Relaxed structures: FrInO2

Films of FrInO2 with (110) faces were cut to different thicknesses. Each has the bulk's composition, and bare surfaces. Indices refer to the conventional cell of the ordered crystal (I-42d). The in-plane lattice was held at the bulk's, and all atoms relaxed.

FrInO2 (I-42d), relaxed in HSE06:
{"group": "I-42d", "cell": {"a": 6.345, "c": 8.74}, "sites": [["Fr", "4a", 0, 0, 0], ["In", "4b", 0, 0, 0.5], ["O", "8d", 0.1133, 0.75, 0.625]]}

FrInO2 (I-42d), relaxed in r2SCAN+rVV10:
{"group": "I-42d", "cell": {"a": 6.388, "c": 8.379}, "sites": [["Fr", "4a", 0, 0, 0], ["In", "4b", 0, 0, 0.5], ["O", "8d", 0.1194, 0.75, 0.625]]}

The (110) surface of FrInO2 (I-42d), 6.7 Å film, relaxed in HSE06:
12
Lattice="6.2604 0.1119 0 -0.2921 6.2545 0 0 0 18.625" pbc="T T F"
Fr 3.023 3.425 6.444
O 0.116 4.286 6.565
In 5.92 6.02 7.508
O 4.41 0.642 7.733
O 1.209 0.442 8.9
In 3.186 0.115 9.313
Fr 5.892 3.003 9.313
O 3.347 4.419 9.725
O 3.633 1.37 10.892
In 2.642 3.113 11.117
O 0.993 3.464 12.06
Fr 0.239 0.054 12.181

The (110) surface of FrInO2 (I-42d), 6.7 Å film, relaxed in PBEsol:
12
Lattice="6.161 -0.0009 0 -0.3983 6.1481 0 0 0 18.625" pbc="T T F"
Fr 2.923 3.313 6.504
O 0.008 4.235 6.57
In 5.669 5.847 7.521
O 4.273 0.629 7.692
O 1.117 0.418 9.02
In 3.116 0.037 9.313
Fr 5.8 2.9 9.313
O 3.227 4.215 9.605
O 3.632 1.23 10.933
In 2.587 2.961 11.104
Fr 0.236 0.057 12.121
O 0.946 3.356 12.055

The (110) surface of FrInO2 (I-42d), 6.7 Å film, relaxed in r2SCAN:
12
Lattice="6.2238 0.021 0 -0.3806 6.2122 0 0 0 18.625" pbc="T T F"
Fr 2.955 3.347 6.476
O 0.005 4.289 6.539
In 5.763 5.931 7.495
O 4.344 0.621 7.713
O 1.16 0.41 8.966
In 3.153 0.054 9.313
Fr 5.871 2.954 9.313
O 3.256 4.3 9.659
O 3.642 1.279 10.912
In 2.625 3.017 11.13
Fr 0.228 0.048 12.149
O 0.978 3.378 12.086

The (110) surface of FrInO2 (I-42d), 6.7 Å film, relaxed in r2SCAN+rVV10:
12
Lattice="6.1586 -0.0373 0 -0.4345 6.1434 0 0 0 18.625" pbc="T T F"
Fr 2.889 3.253 6.504
O -0.051 4.248 6.535
In 5.632 5.831 7.483
O 4.276 0.603 7.698
O 1.125 0.398 8.991
In 3.116 0.021 9.313
Fr 5.814 2.899 9.313
O 3.187 4.202 9.634
O 3.622 1.215 10.927
In 2.593 2.943 11.142
Fr 0.198 0.04 12.121
O 0.946 3.314 12.09

The (110) surface of FrInO2 (I-42d), 11.2 Å film, relaxed in HSE06:
20
Lattice="6.2604 0.1119 0 -0.2921 6.2545 0 0 0 23.1198" pbc="T T F"
Fr 3.173 3.241 6.479
O 5.998 4.281 6.531
In 5.794 5.978 7.431
O 4.408 0.769 7.808
O 1.219 0.314 8.719
In 3.159 0.156 9.348
Fr -0.039 2.917 9.305
O 3.485 4.543 9.935
O 3.462 1.387 10.957
In 3.105 3.313 11.56
Fr 5.849 6.239 11.56
O 1.16 3.545 12.163
O 4.309 3.77 13.185
Fr 2.914 0.15 13.815
In -0.048 3.163 13.772
O 0.235 1.237 14.4
O 0.483 4.449 15.312
In 5.592 6.168 15.689
Fr 3.03 3.375 16.641
O 3.886 6.262 16.589

The (110) surface of FrInO2 (I-42d), 11.2 Å film, relaxed in PBEsol:
20
Lattice="6.161 -0.0009 0 -0.3983 6.1481 0 0 0 23.1198" pbc="T T F"
Fr 2.96 3.152 6.596
O 5.867 4.087 6.555
In 5.571 5.792 7.425
O 4.29 0.718 7.761
O 1.152 0.361 8.782
In 3.101 0.093 9.35
Fr -0.127 2.912 9.323
O 3.357 4.353 9.864
O 3.44 1.266 11.006
In 2.994 3.194 11.56
Fr 5.687 6.067 11.56
O 1.041 3.515 12.113
O 4.127 3.631 13.256
Fr 2.914 0.061 13.797
In -0.107 3.101 13.77
O 0.286 1.172 14.337
O 0.439 4.327 15.359
In 5.421 5.933 15.695
Fr 2.954 3.157 16.524
O 3.7 6.118 16.564

The (110) surface of FrInO2 (I-42d), 11.2 Å film, relaxed in r2SCAN:
20
Lattice="6.2238 0.021 0 -0.3806 6.2122 0 0 0 23.1198" pbc="T T F"
Fr 3 3.19 6.538
O 5.937 4.171 6.502
In 5.666 5.876 7.383
O 4.365 0.711 7.771
O 1.195 0.336 8.717
In 3.136 0.102 9.332
Fr -0.098 2.942 9.297
O 3.377 4.432 9.894
O 3.436 1.308 10.969
In 3.031 3.233 11.56
Fr 5.764 6.149 11.56
O 1.083 3.513 12.151
O 4.205 3.655 13.226
Fr 2.942 0.092 13.822
In -0.1 3.136 13.787
O 0.259 1.214 14.403
O 0.428 4.402 15.349
In 5.498 6.033 15.737
Fr 2.99 3.199 16.582
O 3.78 6.194 16.618

The (110) surface of FrInO2 (I-42d), 11.2 Å film, relaxed in r2SCAN+rVV10:
20
Lattice="6.1586 -0.0373 0 -0.4345 6.1434 0 0 0 23.1198" pbc="T T F"
O 5.862 4.066 6.504
Fr 2.888 3.124 6.585
In 5.546 5.769 7.368
O 4.301 0.67 7.751
O 1.166 0.347 8.736
In 3.101 0.069 9.332
Fr -0.133 2.937 9.305
O 3.295 4.327 9.869
O 3.402 1.244 10.987
In 2.966 3.164 11.56
Fr 5.671 6.05 11.56
O 1.022 3.475 12.133
O 4.105 3.568 13.251
Fr 2.94 0.057 13.815
In -0.131 3.099 13.788
O 0.271 1.186 14.384
O 0.391 4.335 15.369
In 5.399 5.906 15.751
Fr 2.931 3.084 16.534
O 3.679 6.112 16.616

The (110) surface of FrInO2 (I-42d), 15.7 Å film, relaxed in HSE06:
28
Lattice="6.2604 0.1119 0 -0.2921 6.2545 0 0 0 27.6146" pbc="T T F"
Fr 3.135 3.229 6.52
O 5.97 4.273 6.561
In 5.764 5.975 7.45
O 4.382 0.765 7.843
O 1.188 0.311 8.737
Fr -0.063 2.931 9.323
In 3.13 0.103 9.355
O 3.423 4.456 9.868
O 3.347 1.295 11.005
In 3.06 3.259 11.52
Fr 5.948 6.318 11.645
O 1.168 3.648 12.215
O 4.291 3.651 13.126
In -0.064 3.215 13.807
Fr 2.832 6.304 13.807
O 0.382 1.334 14.489
O 0.289 4.472 15.4
Fr 2.937 3.159 15.969
In 0.071 0.081 16.094
O 4.353 0.353 16.609
O 1.242 0.52 17.747
In 3.177 0.059 18.259
Fr 5.913 3.309 18.292
O 3.218 4.389 18.878
O 3.757 1.351 19.771
In 2.606 2.955 20.164
Fr 0.035 0.153 21.094
O 0.894 3.05 21.054

The (110) surface of FrInO2 (I-42d), 15.7 Å film, relaxed in PBEsol:
28
Lattice="6.161 -0.0009 0 -0.3983 6.1481 0 0 0 27.6146" pbc="T T F"
Fr 2.935 3.131 6.624
O 5.841 4.073 6.582
In 5.549 5.785 7.44
O 4.272 0.712 7.788
O 1.126 0.363 8.795
In 3.075 0.044 9.349
Fr -0.157 2.914 9.34
O 3.286 4.271 9.793
O 3.351 1.179 11.043
In 2.95 3.144 11.513
Fr -0.393 6.125 11.633
O 1.043 3.575 12.158
O 4.115 3.542 13.176
Fr 3.1 0.02 13.807
In -0.126 3.152 13.807
O 0.388 1.262 14.439
O 0.221 4.346 15.457
Fr 2.858 3.077 15.981
In 0.065 0.073 16.101
O 4.24 0.346 16.572
O 1.169 0.481 17.822
Fr 5.8 3.105 18.274
In 2.727 6.145 18.265
O 3.171 4.221 18.82
O 3.715 1.234 19.826
In 2.534 2.837 20.175
Fr 0.053 0.057 20.991
O 0.806 3.018 21.033

The (110) surface of FrInO2 (I-42d), 15.7 Å film, relaxed in r2SCAN:
28
Lattice="6.2238 0.021 0 -0.3806 6.2122 0 0 0 27.6146" pbc="T T F"
O 5.915 4.157 6.517
Fr 2.968 3.175 6.552
In 5.639 5.868 7.383
O 4.342 0.706 7.776
O 1.164 0.335 8.718
In 3.108 0.057 9.313
Fr -0.134 2.945 9.308
O 3.311 4.353 9.804
O 3.351 1.226 10.985
In 2.991 3.186 11.495
Fr 5.844 6.203 11.623
O 1.098 3.588 12.19
O 4.201 3.566 13.125
Fr 3.127 0.026 13.807
In -0.117 3.184 13.807
O 0.365 1.306 14.489
O 0.208 4.423 15.424
Fr 2.892 3.116 15.991
In 0.065 0.074 16.12
O 4.309 0.327 16.629
O 1.208 0.468 17.81
Fr 5.869 3.173 18.306
In 2.778 6.222 18.302
O 3.181 4.3 18.897
O 3.727 1.283 19.839
In 2.571 2.89 20.232
Fr 0.056 0.05 21.062
O 0.846 3.055 21.098

The (110) surface of FrInO2 (I-42d), 15.7 Å film, relaxed in r2SCAN+rVV10:
28
Lattice="6.1586 -0.0373 0 -0.4345 6.1434 0 0 0 27.6146" pbc="T T F"
O 5.839 4.05 6.522
Fr 2.862 3.102 6.59
In 5.52 5.758 7.375
O 4.277 0.664 7.757
O 1.135 0.342 8.744
In 3.074 0.025 9.316
Fr -0.166 2.936 9.318
O 3.234 4.254 9.785
O 3.328 1.165 11.003
In 2.93 3.119 11.496
Fr -0.422 6.129 11.623
O 1.039 3.54 12.172
O 4.108 3.496 13.145
Fr 3.104 0.008 13.807
In -0.147 3.146 13.807
O 0.361 1.272 14.469
O 0.169 4.356 15.442
Fr 2.847 3.065 15.991
In 0.062 0.072 16.118
O 4.245 0.306 16.612
O 1.175 0.449 17.83
Fr 5.802 3.077 18.296
In 2.689 6.122 18.299
O 3.13 4.207 18.871
O 3.684 1.221 19.858
In 2.528 2.827 20.24
Fr 0.048 0.003 21.025
O 0.803 3.035 21.093

The (110) surface of FrInO2 (I-42d), 20.2 Å film, relaxed in PBEsol:
36
Lattice="6.161 -0.0009 0 -0.3983 6.1481 0 0 0 32.1094" pbc="T T F"
Fr 2.919 3.119 6.634
O 5.826 4.054 6.585
In 5.547 5.771 7.432
O 4.278 0.704 7.793
O 1.136 0.369 8.761
In 3.072 0.039 9.347
Fr -0.172 2.895 9.339
O 3.274 4.265 9.798
O 3.337 1.175 11.043
In 2.941 3.139 11.52
Fr 5.749 6.08 11.605
O 1.039 3.567 12.173
O 4.104 3.544 13.179
Fr 3.082 0.047 13.812
In -0.139 3.106 13.804
O 0.32 1.179 14.368
O 0.141 4.255 15.498
In 0.024 0.025 16.055
Fr 2.952 3.149 16.055
O 4.237 0.415 16.611
O 1.156 0.396 17.742
In 3.109 0.061 18.306
Fr -0.152 3.079 18.298
O 3.272 4.324 18.93
O 3.492 1.266 19.936
Fr 5.697 6.129 20.504
In 2.943 3.137 20.59
O 0.957 3.406 21.066
O 4.045 3.542 22.311
Fr 2.9 0.016 22.771
In -0.16 3.069 22.762
O 0.295 1.158 23.349
O 0.427 4.315 24.317
In 5.401 5.908 24.677
Fr 2.924 3.115 25.475
O 3.67 6.076 25.524

The (110) surface of FrInO2 (I-42d), 20.2 Å film, relaxed in r2SCAN:
36
Lattice="6.2238 0.021 0 -0.3806 6.2122 0 0 0 32.1094" pbc="T T F"
Fr 2.954 3.16 6.547
O 5.9 4.138 6.506
In 5.636 5.854 7.365
O 4.346 0.699 7.77
O 1.169 0.336 8.68
In 3.102 0.051 9.299
Fr -0.146 2.925 9.294
O 3.297 4.347 9.795
O 3.336 1.221 10.973
In 2.981 3.182 11.488
Fr 5.824 6.161 11.585
O 1.091 3.583 12.188
O 4.19 3.565 13.118
Fr 3.108 0.062 13.801
In -0.128 3.14 13.788
O 0.308 1.225 14.398
O 0.129 4.328 15.454
In 0.025 0.027 16.055
Fr 2.991 3.191 16.055
O 4.311 0.408 16.655
O 1.202 0.386 17.711
In 3.142 0.074 18.322
Fr -0.138 3.105 18.308
O 3.287 4.411 18.991
O 3.505 1.319 19.922
Fr 5.772 6.209 20.524
In 2.983 3.181 20.622
O 1.003 3.408 21.136
O 4.125 3.571 22.315
Fr 2.928 0.043 22.816
In -0.149 3.099 22.81
O 0.26 1.189 23.43
O 0.417 4.382 24.34
In 5.478 6.002 24.744
Fr 2.963 3.151 25.562
O 3.749 6.155 25.604

The (110) surface of FrInO2 (I-42d), 20.2 Å film, relaxed in r2SCAN+rVV10:
36
Lattice="6.1586 -0.0373 0 -0.4345 6.1434 0 0 0 32.1094" pbc="T T F"
O 5.834 4.032 6.511
Fr 2.854 3.087 6.584
In 5.52 5.745 7.357
O 4.28 0.651 7.75
O 1.14 0.346 8.709
In 3.07 0.018 9.306
Fr -0.175 2.918 9.305
O 3.222 4.245 9.781
O 3.313 1.158 10.995
In 2.919 3.112 11.493
Fr 5.717 6.055 11.587
O 1.027 3.533 12.168
O 4.092 3.487 13.146
Fr 3.086 0.031 13.805
In -0.159 3.106 13.79
O 0.309 1.198 14.385
O 0.099 4.268 15.469
In 0.027 0.029 16.055
Fr 2.926 3.121 16.055
O 4.253 0.374 16.641
O 1.175 0.386 17.724
In 3.11 0.041 18.32
Fr -0.168 3.082 18.304
O 3.216 4.308 18.963
O 3.46 1.253 19.942
Fr 5.674 6.095 20.522
In 2.917 3.114 20.616
O 0.941 3.381 21.115
O 4.029 3.489 22.328
Fr 2.923 0.014 22.804
In -0.181 3.064 22.804
O 0.272 1.16 23.4
O 0.374 4.313 24.359
In 5.377 5.879 24.752
Fr 2.896 3.047 25.525
O 3.647 6.082 25.598
